Relaxed structures from a DFT study of Ag on Al's site at the top of the slip by 1/6[11-2] on (111) in Al (Fm-3m)

They can include metastable forms and reference structures, such as a clean host or a free molecule. Learned potentials proposed many of the starting structures, and made any amorphous part.

A guest at one site (AgAl119), relaxed in r2SCAN with the slip held:
120
Lattice="8.4746 -4.8928 0 0 9.7857 0 -0.5367 1.3211 23.1766" pbc="T T T"
Al 5.65 -1.631 1.097
Al 1.413 0.815 1.097
Al 4.237 0.815 1.096
Al 7.063 0.815 1.098
Al -0.001 3.262 1.096
Al 2.825 3.261 1.097
Al 5.651 3.262 1.097
Al 1.412 5.71 1.097
Al 4.237 5.709 1.098
Al 7.061 5.708 1.098
Al 0 8.155 1.098
Al 2.824 8.154 1.096
Al 4.237 -0.817 3.4
Al 7.064 -0.817 3.401
Al -0.001 1.631 3.401
Al 2.825 1.631 3.404
Al 5.652 1.631 3.402
Al 1.411 4.079 3.401
Al 4.239 4.079 3.402
Al 7.06 4.076 3.401
Al 0 6.524 3.402
Al 2.824 6.526 3.401
Al 5.65 6.524 3.402
Al 1.412 8.969 3.401
Al 7.064 -2.451 5.713
Al 2.825 0 5.716
Al 5.656 -0.003 5.706
Al 1.413 2.447 5.715
Al 4.238 2.447 5.716
Al 7.061 2.445 5.716
Al 0.001 4.893 5.715
Al 2.825 4.9 5.706
Al 5.648 4.892 5.716
Al 1.41 7.342 5.713
Al 4.238 7.34 5.714
Al -0.006 9.783 5.706
Al 5.65 -1.63 8.024
Al 1.403 0.81 8.006
Al 4.248 0.811 8.004
Al 7.058 0.818 8.028
Al -0.006 3.262 8.021
Al 2.826 3.273 8.004
Al 5.655 3.265 8.025
Al 1.413 5.708 8.023
Al 4.237 5.703 8.028
Al 7.066 5.706 8.029
Al 2.822 8.149 8.022
Al 0 8.16 8.03
Al 4.24 -0.831 10.331
Al 7.061 -0.82 10.342
Ag 2.844 1.642 10.283
Al 5.657 1.632 10.348
Al 1.401 4.088 10.33
Al 4.241 4.082 10.349
Al -0.005 6.529 10.343
Al 2.82 6.525 10.342
Al 5.652 6.516 10.343
Al -0.001 1.625 10.351
Al 7.057 4.075 10.351
Al 1.406 8.973 10.351
Al 5.113 -1.937 12.722
Al 7.941 -1.944 12.726
Al 3.695 0.509 12.714
Al 6.525 0.507 12.725
Al 2.289 2.945 12.713
Al 5.128 2.96 12.745
Al 7.94 2.95 12.735
Al 0.879 5.397 12.72
Al 3.702 5.398 12.725
Al 6.525 5.401 12.734
Al 2.288 7.85 12.726
Al 0.856 0.494 12.752
Al 3.702 -1.125 15.043
Al 6.526 -1.122 15.042
Al 2.287 1.32 15.035
Al 5.111 1.32 15.048
Al 7.937 1.322 15.046
Al 0.876 3.769 15.043
Al 3.7 3.766 15.048
Al 2.291 6.213 15.042
Al 5.114 6.213 15.046
Al 7.934 -3.57 15.053
Al 6.529 3.769 15.053
Al 0.875 8.656 15.052
Al 6.523 -2.754 17.354
Al 2.289 -0.31 17.354
Al 5.115 -0.311 17.355
Al 7.938 -0.31 17.352
Al 0.876 2.137 17.353
Al 3.699 2.135 17.354
Al 6.527 2.135 17.354
Al 2.288 4.584 17.354
Al 5.112 4.585 17.354
Al 7.938 4.583 17.357
Al 0.876 7.027 17.354
Al 3.701 7.029 17.352
Al 5.112 -1.942 19.661
Al 7.937 -1.941 19.66
Al 0.875 0.506 19.662
Al 3.701 0.506 19.662
Al 6.526 0.506 19.661
Al 2.289 2.952 19.662
Al 5.114 2.952 19.66
Al 7.938 2.951 19.663
Al 0.875 5.398 19.662
Al 3.701 5.399 19.661
Al 6.525 5.399 19.663
Al 2.288 7.844 19.66
Al 7.937 -3.572 21.966
Al 3.701 -1.126 21.966
Al 6.525 -1.126 21.966
Al 2.288 1.322 21.966
Al 5.114 1.321 21.966
Al 7.938 1.321 21.967
Al 0.876 3.767 21.965
Al 3.701 3.767 21.965
Al 6.526 3.767 21.966
Al 2.288 6.214 21.967
Al 5.113 6.213 21.967
Al 0.875 8.661 21.966

A guest at one site (AgAl119), relaxed in r2SCAN with the slip held:
120
Lattice="8.4746 -4.8928 0 0 9.7857 0 -0.5367 1.3211 23.1766" pbc="T T T"
Al 5.652 -1.632 1.093
Al 1.412 0.815 1.097
Al 4.239 0.815 1.095
Al 7.062 0.815 1.093
Al -0.001 3.263 1.094
Al 2.826 3.263 1.094
Al 5.648 3.261 1.093
Al 1.412 5.711 1.093
Al 4.238 5.708 1.093
Al 7.061 5.709 1.093
Al 0 8.154 1.093
Al 2.825 8.153 1.094
Al 4.242 -0.819 3.396
Al 7.064 -0.815 3.402
Al 0 1.631 3.405
Al 2.825 1.632 3.405
Al 5.649 1.629 3.402
Al 1.412 4.083 3.396
Al 4.235 4.077 3.402
Al 7.058 4.075 3.396
Al -0.001 6.525 3.402
Al 2.826 6.524 3.402
Al 5.651 6.522 3.402
Al 1.412 8.97 3.405
Al 7.057 -2.444 5.713
Al 2.834 -0.005 5.698
Al 5.647 0 5.715
Al 4.243 2.45 5.712
Al 7.063 2.449 5.717
Al 1.413 2.456 5.698
Al 0.001 4.89 5.715
Al 2.823 4.889 5.715
Al 5.652 4.893 5.716
Al 1.412 7.333 5.714
Al 4.236 7.341 5.716
Al -0.007 9.782 5.702
Al 5.646 -1.631 8.024
Ag 1.419 0.819 7.996
Al 4.246 0.817 8.023
Al 7.061 0.816 8.024
Al -0.005 3.266 8.025
Al 2.831 3.268 8.023
Al 5.651 3.263 8.023
Al 1.41 5.705 8.024
Al 4.237 5.707 8.024
Al 7.056 5.707 8.027
Al -0.004 8.15 8.026
Al 2.826 8.148 8.024
Al 4.239 -0.818 10.346
Al 7.062 -0.818 10.34
Al 5.65 1.632 10.338
Al 1.412 4.081 10.345
Al 4.239 4.077 10.337
Al 7.06 4.076 10.346
Al -0.001 6.527 10.34
Al 2.824 6.526 10.341
Al 5.651 6.521 10.34
Al -0.005 1.631 10.351
Al 2.831 1.634 10.357
Al 1.41 8.965 10.351
Al 5.114 -1.939 12.728
Al 7.936 -1.938 12.734
Al 0.875 0.505 12.724
Al 3.7 0.504 12.737
Al 6.523 0.509 12.727
Al 2.287 2.952 12.737
Al 5.113 2.952 12.727
Al 7.937 2.95 12.729
Al 0.878 5.399 12.729
Al 3.703 5.396 12.727
Al 6.524 5.399 12.73
Al 2.291 7.842 12.734
Al 7.937 -3.572 15.047
Al 6.525 -1.123 15.046
Al 2.286 1.32 15.049
Al 5.114 1.321 15.046
Al 7.938 1.32 15.046
Al 3.701 3.769 15.047
Al 6.525 3.767 15.046
Al 2.29 6.213 15.046
Al 5.113 6.215 15.046
Al 0.875 8.659 15.047
Al 3.703 -1.126 15.05
Al 0.876 3.769 15.05
Al 6.525 -2.756 17.35
Al 2.288 -0.309 17.353
Al 5.114 -0.309 17.352
Al 7.938 -0.31 17.352
Al 0.876 2.136 17.353
Al 3.701 2.137 17.351
Al 6.526 2.136 17.352
Al 2.289 4.583 17.352
Al 5.113 4.583 17.352
Al 7.937 4.583 17.352
Al 0.876 7.029 17.35
Al 3.701 7.028 17.352
Al 5.113 -1.941 19.66
Al 7.938 -1.941 19.659
Al 0.875 0.506 19.659
Al 3.701 0.506 19.659
Al 6.526 0.506 19.66
Al 2.289 2.952 19.658
Al 5.113 2.952 19.66
Al 7.937 2.952 19.659
Al 0.876 5.399 19.66
Al 3.7 5.398 19.66
Al 6.525 5.398 19.66
Al 2.288 7.845 19.659
Al 7.938 -3.572 21.964
Al 3.701 -1.125 21.964
Al 6.525 -1.125 21.964
Al 2.287 1.321 21.964
Al 5.114 1.321 21.965
Al 7.938 1.322 21.965
Al 0.876 3.767 21.964
Al 3.702 3.768 21.964
Al 6.525 3.768 21.964
Al 2.288 6.214 21.965
Al 5.113 6.214 21.964
Al 0.875 8.66 21.963

A guest at one site (AgAl119), relaxed in r2SCAN with the slip held:
120
Lattice="8.4746 -4.8928 0 0 9.7857 0 -0.5367 1.3211 23.1766" pbc="T T T"
Al 5.651 -1.632 1.094
Al 1.412 0.816 1.1
Al 4.241 0.814 1.089
Al 7.064 0.816 1.094
Al 0 3.262 1.099
Al 2.824 3.262 1.1
Al 5.649 3.26 1.094
Al 1.412 5.712 1.089
Al 4.236 5.708 1.095
Al 7.058 5.707 1.089
Al -0.001 8.155 1.094
Al 2.826 8.156 1.094
Al 4.236 -0.813 3.404
Al 7.056 -0.811 3.401
Al -0.006 1.628 3.394
Al 2.831 1.627 3.394
Al 5.646 1.632 3.404
Al 1.413 4.084 3.394
Al 4.244 4.081 3.402
Al 7.064 4.08 3.405
Al 0.001 6.52 3.404
Al 2.824 6.52 3.404
Al 5.653 6.525 3.405
Al 1.413 8.963 3.402
Al 7.054 -2.447 5.717
Al 2.829 -0.006 5.716
Al 5.65 0 5.715
Ag 1.411 2.445 5.711
Al 4.245 2.447 5.715
Al 7.062 2.446 5.715
Al -0.003 4.9 5.716
Al 2.829 4.899 5.715
Al 5.65 4.893 5.716
Al 1.413 7.339 5.716
Al 4.237 7.339 5.715
Al -0.004 9.779 5.717
Al 5.653 -1.632 8.025
Al 1.412 0.808 8.034
Al 4.242 0.812 8.027
Al 7.064 0.812 8.024
Al -0.006 3.265 8.033
Al 2.832 3.266 8.033
Al 5.647 3.261 8.024
Al 1.412 5.714 8.026
Al 4.236 5.706 8.023
Al 7.058 5.705 8.027
Al 0.001 8.159 8.025
Al 2.823 8.159 8.025
Al 4.234 -0.817 10.344
Al 7.059 -0.813 10.348
Al 0.001 1.631 10.34
Al 2.824 1.631 10.34
Al 5.648 1.634 10.344
Al 1.413 4.076 10.34
Al 4.241 4.079 10.349
Al 7.065 4.078 10.342
Al -0.003 6.522 10.344
Al 2.827 6.521 10.344
Al 5.651 6.526 10.343
Al 1.412 8.967 10.348
Al 5.113 -1.94 12.73
Al 7.936 -1.941 12.731
Al 0.875 0.505 12.731
Al 3.702 0.506 12.731
Al 6.525 0.508 12.73
Al 2.287 2.951 12.731
Al 5.114 2.951 12.732
Al 7.939 2.952 12.73
Al 0.876 5.399 12.731
Al 3.7 5.4 12.732
Al 6.524 5.398 12.729
Al 2.29 7.844 12.73
Al 7.938 -3.572 15.045
Al 3.701 -1.126 15.044
Al 6.525 -1.125 15.043
Al 2.288 1.322 15.045
Al 5.113 1.321 15.044
Al 7.938 1.321 15.044
Al 0.876 3.767 15.045
Al 3.7 3.768 15.044
Al 6.525 3.767 15.045
Al 2.289 6.214 15.044
Al 5.113 6.214 15.045
Al 0.876 8.66 15.043
Al 6.525 -2.756 17.35
Al 2.288 -0.31 17.349
Al 7.938 -0.31 17.349
Al 0.876 2.137 17.349
Al 3.701 2.137 17.349
Al 2.288 4.583 17.348
Al 7.937 4.583 17.35
Al 5.113 -0.31 17.35
Al 6.525 2.136 17.351
Al 5.113 4.583 17.35
Al 0.876 7.03 17.35
Al 3.7 7.029 17.35
Al 5.113 -1.941 19.658
Al 7.938 -1.941 19.657
Al 0.875 0.505 19.657
Al 3.701 0.505 19.658
Al 6.525 0.506 19.657
Al 2.288 2.952 19.657
Al 5.114 2.952 19.659
Al 7.938 2.953 19.658
Al 0.876 5.398 19.658
Al 3.702 5.399 19.658
Al 6.526 5.399 19.658
Al 2.288 7.845 19.658
Al 7.937 -3.572 21.961
Al 3.701 -1.125 21.96
Al 6.525 -1.125 21.961
Al 2.288 1.32 21.962
Al 5.115 1.32 21.961
Al 7.937 1.322 21.962
Al 0.875 3.767 21.965
Al 3.701 3.767 21.962
Al 6.526 3.768 21.96
Al 2.289 6.215 21.962
Al 5.111 6.213 21.96
Al 0.876 8.662 21.961

A guest at one site (AgAl119), relaxed in r2SCAN with the slip held:
120
Lattice="8.4746 -4.8928 0 0 9.7857 0 -0.5367 1.3211 23.1766" pbc="T T T"
Al 5.649 -1.629 1.097
Al 1.406 0.812 1.088
Al 4.244 0.812 1.088
Al 7.06 0.815 1.097
Al -0.005 3.265 1.095
Al 2.825 3.269 1.087
Al 5.654 3.265 1.095
Al 1.414 5.706 1.097
Al 4.236 5.706 1.096
Al 7.064 5.708 1.098
Al 2.825 8.149 1.095
Al 0.001 8.157 1.098
Al 4.242 -0.824 3.405
Al 7.062 -0.815 3.405
Al -0.009 1.631 3.406
Ag 2.825 1.631 3.408
Al 5.659 1.631 3.405
Al 1.408 4.086 3.405
Al 4.242 4.085 3.405
Al 7.062 4.078 3.406
Al 0 6.524 3.405
Al 2.825 6.524 3.405
Al 5.65 6.523 3.405
Al 1.408 8.963 3.406
Al 7.065 -2.446 5.716
Al 2.825 -0.008 5.727
Al 5.654 -0.003 5.719
Al 4.244 2.45 5.727
Al 7.06 2.446 5.715
Al 1.406 2.45 5.727
Al 0.001 4.89 5.715
Al 2.824 4.899 5.718
Al 5.649 4.891 5.715
Al 1.414 7.342 5.716
Al 4.236 7.342 5.716
Al -0.005 9.783 5.719
Al 5.648 -1.631 8.027
Al 1.413 0.815 8.022
Al 4.237 0.815 8.023
Al 7.061 0.816 8.027
Al -0.003 3.264 8.03
Al 2.825 3.261 8.023
Al 5.653 3.263 8.031
Al 1.411 5.708 8.027
Al 4.238 5.707 8.027
Al 7.063 5.71 8.027
Al 0.002 8.155 8.026
Al 2.826 8.151 8.031
Al 4.238 -0.817 10.345
Al 7.06 -0.815 10.345
Al -0.001 1.632 10.344
Al 2.825 1.631 10.343
Al 5.651 1.631 10.345
Al 1.411 4.079 10.345
Al 4.238 4.079 10.345
Al 7.064 4.079 10.345
Al -0.001 6.524 10.346
Al 2.825 6.521 10.345
Al 5.65 6.523 10.346
Al 1.413 8.969 10.344
Al 5.113 -1.941 12.727
Al 7.937 -1.94 12.726
Al 0.875 0.506 12.727
Al 3.7 0.506 12.728
Al 6.526 0.506 12.727
Al 2.288 2.951 12.728
Al 5.113 2.952 12.727
Al 7.938 2.952 12.728
Al 0.875 5.398 12.727
Al 3.701 5.398 12.726
Al 6.525 5.398 12.727
Al 2.288 7.844 12.726
Al 7.937 -3.572 15.042
Al 3.701 -1.125 15.042
Al 6.526 -1.125 15.042
Al 2.288 1.322 15.041
Al 5.114 1.321 15.042
Al 7.938 1.321 15.043
Al 0.876 3.767 15.041
Al 3.701 3.767 15.041
Al 6.526 3.767 15.043
Al 2.288 6.214 15.042
Al 5.113 6.214 15.042
Al 0.875 8.661 15.042
Al 6.525 -2.757 17.348
Al 2.288 -0.31 17.348
Al 5.113 -0.31 17.348
Al 7.937 -0.31 17.348
Al 0.876 2.136 17.348
Al 3.7 2.136 17.348
Al 6.526 2.136 17.349
Al 2.288 4.582 17.348
Al 5.114 4.583 17.349
Al 7.938 4.583 17.348
Al 0.876 7.03 17.349
Al 3.7 7.03 17.349
Al 5.113 -1.941 19.654
Al 7.937 -1.941 19.655
Al 0.875 0.505 19.655
Al 3.701 0.505 19.655
Al 6.527 0.505 19.655
Al 2.288 2.952 19.657
Al 5.114 2.952 19.656
Al 7.938 2.952 19.654
Al 0.875 5.399 19.656
Al 3.701 5.399 19.655
Al 6.524 5.398 19.654
Al 2.288 7.846 19.655
Al 7.934 -3.573 21.958
Al 3.702 -1.124 21.962
Al 6.527 -1.127 21.963
Al 2.288 1.322 21.966
Al 5.117 1.32 21.958
Al 7.94 1.321 21.962
Al 0.877 3.767 21.966
Al 3.7 3.767 21.966
Al 6.524 3.766 21.962
Al 2.288 6.217 21.958
Al 5.111 6.213 21.962
Al 0.875 8.661 21.962

A guest at one site (AgAl119), relaxed in r2SCAN with the slip held:
120
Lattice="8.4746 -4.8928 0 0 9.7857 0 -0.5367 1.3211 23.1766" pbc="T T T"
Al 5.65 -1.631 1.099
Ag 1.413 0.816 1.1
Al 4.247 0.816 1.099
Al 7.062 0.816 1.099
Al -0.005 3.27 1.099
Al 2.83 3.27 1.099
Al 5.65 3.262 1.099
Al 1.412 5.708 1.099
Al 4.237 5.708 1.099
Al 7.053 5.708 1.099
Al -0.005 8.147 1.099
Al 2.83 8.146 1.099
Al 4.242 -0.818 3.409
Al 7.063 -0.818 3.406
Al -0.006 1.635 3.418
Al 2.832 1.634 3.418
Al 5.648 1.631 3.406
Al 1.412 4.083 3.409
Al 4.237 4.075 3.406
Al 7.057 4.074 3.409
Al 0.002 6.526 3.407
Al 2.823 6.526 3.407
Al 5.652 6.524 3.407
Al 1.412 8.963 3.418
Al 7.059 -2.444 5.723
Al 2.824 -0.001 5.716
Al 5.649 0.001 5.719
Al 1.412 2.445 5.715
Al 4.241 2.448 5.723
Al 7.064 2.447 5.718
Al -0.001 4.892 5.719
Al 2.825 4.892 5.719
Al 5.651 4.894 5.719
Al 1.413 7.336 5.723
Al 4.236 7.339 5.719
Al 0.001 9.786 5.715
Al 5.648 -1.631 8.027
Al 1.412 0.815 8.025
Al 4.238 0.816 8.028
Al 7.062 0.816 8.028
Al -0.001 3.263 8.027
Al 2.826 3.263 8.027
Al 5.651 3.263 8.028
Al 1.412 5.707 8.028
Al 4.237 5.708 8.028
Al 7.062 5.709 8.027
Al 0 8.154 8.027
Al 2.825 8.153 8.027
Al 4.238 -0.815 10.341
Al 7.062 -0.816 10.341
Al 0.001 1.631 10.341
Al 2.825 1.631 10.341
Al 5.65 1.631 10.342
Al 1.413 4.078 10.341
Al 4.237 4.077 10.341
Al 7.061 4.077 10.341
Al 0 6.523 10.341
Al 2.824 6.523 10.341
Al 5.649 6.524 10.341
Al 1.412 8.971 10.341
Al 5.113 -1.941 12.726
Al 7.938 -1.941 12.724
Al 0.876 0.507 12.724
Al 3.701 0.506 12.724
Al 6.526 0.505 12.726
Al 2.288 2.952 12.724
Al 5.113 2.952 12.726
Al 7.937 2.952 12.725
Al 0.876 5.399 12.725
Al 3.701 5.398 12.725
Al 6.525 5.398 12.725
Al 2.288 7.845 12.725
Al 7.938 -3.572 15.04
Al 3.701 -1.125 15.041
Al 6.525 -1.125 15.041
Al 2.288 1.321 15.04
Al 5.114 1.321 15.041
Al 7.938 1.322 15.041
Al 0.876 3.767 15.04
Al 3.702 3.768 15.041
Al 6.526 3.768 15.041
Al 2.288 6.215 15.041
Al 5.113 6.214 15.04
Al 0.875 8.66 15.04
Al 6.525 -2.756 17.345
Al 2.289 -0.311 17.346
Al 5.114 -0.31 17.346
Al 7.937 -0.309 17.346
Al 0.876 2.137 17.348
Al 3.701 2.136 17.347
Al 6.525 2.137 17.344
Al 2.289 4.584 17.346
Al 5.112 4.582 17.345
Al 7.937 4.582 17.346
Al 0.876 7.031 17.345
Al 3.701 7.029 17.344
Al 5.114 -1.942 19.656
Al 7.939 -1.941 19.66
Al 0.876 0.507 19.66
Al 3.704 0.504 19.652
Al 6.527 0.506 19.656
Al 2.287 2.952 19.66
Al 5.112 2.951 19.656
Al 7.937 2.953 19.655
Al 0.876 5.402 19.652
Al 3.699 5.398 19.656
Al 6.522 5.397 19.651
Al 2.289 7.845 19.655
Al 7.932 -3.575 21.955
Al 3.7 -1.123 21.965
Al 6.521 -1.123 21.962
Al 2.294 1.318 21.955
Al 5.111 1.321 21.965
Al 7.939 1.319 21.965
Al 0.876 3.774 21.954
Al 3.705 3.77 21.962
Al 6.526 3.77 21.966
Al 2.287 6.211 21.965
Al 5.115 6.213 21.965
Al 0.876 8.655 21.963
